Relaxed surfaces of LaBi (Fm-3m)

Miller indices refer to the conventional cell with roughly a = 6.5 Å. A slab's termination, or an adsorbate's site, needn't be the most stable one. Unless it was free, the lattice is the bulk crystal's, which may come from another functional.

A (100) slab (5 Bi and 5 La atoms), relaxed in PBEsol:
10
Lattice="4.6365 0 0 0 4.6365 0 0 0 28.7539" pbc="T T F"
Bi 2.318 2.318 7.763
La 0 0 7.921
Bi 0 0 11.112
La 2.318 2.318 11.091
La 0 0 14.377
Bi 2.318 2.318 14.377
Bi 0 0 17.642
La 2.318 2.318 17.663
La 0 0 20.833
Bi 2.318 2.318 20.991

A (310) slab (30 Bi and 30 La atoms), relaxed in PBEsol:
60
Lattice="6.5569 0 0 0 20.7349 0 0 0 31.1912" pbc="T T F"
Bi 3.278 0.127 7.801
La 0 0.218 7.98
Bi 0 3.207 8.848
Bi 0 13.546 8.786
La 3.278 3.12 9
La 3.278 13.643 8.965
Bi 3.278 16.617 9.835
Bi 3.278 6.228 9.892
La 0 6.197 10.049
La 0 16.515 9.995
Bi 0 9.298 10.857
Bi 0 19.68 10.894
La 3.278 19.704 10.852
La 3.278 9.227 11.04
La 0 12.408 11.848
Bi 3.278 12.408 11.889
La 0 2.077 12
Bi 3.278 2.066 12.013
Bi 0 15.536 13.014
La 3.278 15.563 12.99
Bi 0 5.165 13.07
La 3.278 5.165 13.052
La 0 8.316 14.02
La 0 18.65 14.05
Bi 3.278 18.665 14.013
Bi 3.278 8.291 14.08
Bi 0 11.427 15.025
La 3.278 11.425 15.034
Bi 0 1.027 15.095
La 3.278 1.028 15.091
La 0 14.523 16.101
Bi 3.278 14.524 16.096
La 0 4.126 16.157
Bi 3.278 4.124 16.167
Bi 0 7.26 17.111
La 3.278 17.636 17.141
La 3.278 7.235 17.171
Bi 0 17.621 17.178
La 0 10.386 18.139
Bi 3.278 10.386 18.122
Bi 3.278 0.016 18.177
La 0 20.723 18.202
Bi 0 13.485 19.179
La 3.278 13.474 19.192
Bi 0 3.143 19.302
La 3.278 3.143 19.343
La 0 6.324 20.152
Bi 3.278 6.253 20.335
La 0 16.582 20.339
Bi 3.278 16.606 20.298
La 3.278 9.354 21.142
La 3.278 19.771 21.196
Bi 0 9.323 21.299
Bi 0 19.669 21.356
La 0 1.908 22.226
La 0 12.431 22.191
Bi 3.278 12.344 22.343
Bi 3.278 2.005 22.405
La 3.278 15.333 23.212
Bi 0 15.424 23.39

A (310) slab (15 Bi and 15 La atoms), relaxed in PBEsol:
30
Lattice="6.5569 0 0 0 10.3674 0 0 0 30.1544" pbc="T T F"
Bi 3.278 0.099 7.779
La 0 0.195 7.945
Bi 0 3.181 8.821
La 3.278 3.094 8.986
Bi 3.278 6.186 9.859
La 0 6.145 10.023
La 3.278 9.308 10.835
Bi 0 9.315 10.863
La 0 2.069 11.98
Bi 3.278 2.05 11.996
Bi 0 5.172 13.046
La 3.278 5.18 13.024
La 0 8.307 14.012
Bi 3.278 8.305 14.009
Bi 0 1.037 15.077
La 3.278 1.037 15.077
La 0 4.134 16.142
Bi 3.278 4.136 16.146
Bi 0 7.269 17.108
La 3.278 7.261 17.131
La 0 0.005 18.174
Bi 3.278 0.023 18.158
Bi 0 3.126 19.292
La 3.278 3.133 19.319
La 0 6.296 20.132
Bi 3.278 6.255 20.295
La 3.278 9.347 21.169
Bi 0 9.26 21.333
La 0 1.879 22.209
Bi 3.278 1.974 22.375

A (110) slab (14 Bi and 14 La atoms), relaxed in PBEsol:
28
Lattice="6.5569 0 0 0 9.2729 0 0 0 31.8676" pbc="T T F"
Bi 3.278 0.003 7.861
La 0 0.004 8.047
Bi 0 2.352 10.104
Bi 0 6.921 10.094
La 3.278 2.201 10.205
La 3.278 7.073 10.2
La 0 4.642 12.399
Bi 3.278 4.639 12.396
La 0 9.266 12.47
Bi 3.278 9.271 12.512
Bi 0 2.325 14.759
La 3.278 2.339 14.791
Bi 0 6.947 14.778
La 3.278 6.934 14.794
La 0 0.021 17.074
Bi 3.278 0.008 17.09
La 0 4.615 17.077
Bi 3.278 4.63 17.109
Bi 0 6.957 19.356
La 3.278 6.962 19.398
Bi 0 2.315 19.471
La 3.278 2.313 19.468
La 0 4.753 21.663
La 0 9.155 21.668
Bi 3.278 0.034 21.773
Bi 3.278 4.603 21.763
La 3.278 6.951 23.82
Bi 0 6.951 24.007

A (210) slab (11 Bi and 11 La atoms), relaxed in PBEsol:
22
Lattice="6.5569 0 0 -3.2785 7.3309 0 0 0 30.3018" pbc="T T F"
Bi 3.278 4.451 7.789
La 0 4.517 7.988
Bi 3.278 0.017 9.246
La 3.278 7.229 9.392
Bi 0 2.902 10.722
La 3.278 2.929 10.68
La 0 5.873 12.229
Bi 3.278 5.852 12.25
La 0 1.46 13.697
Bi 3.278 1.478 13.662
Bi 0 4.399 15.151
La 3.278 4.399 15.151
La 3.278 0.006 16.605
Bi 3.278 7.319 16.64
La 0 2.924 18.073
Bi 3.278 2.945 18.052
Bi 0 5.895 19.579
La 3.278 5.868 19.622
La 3.278 1.568 20.909
Bi 0 1.449 21.056
La 0 4.28 22.314
Bi 3.278 4.346 22.513
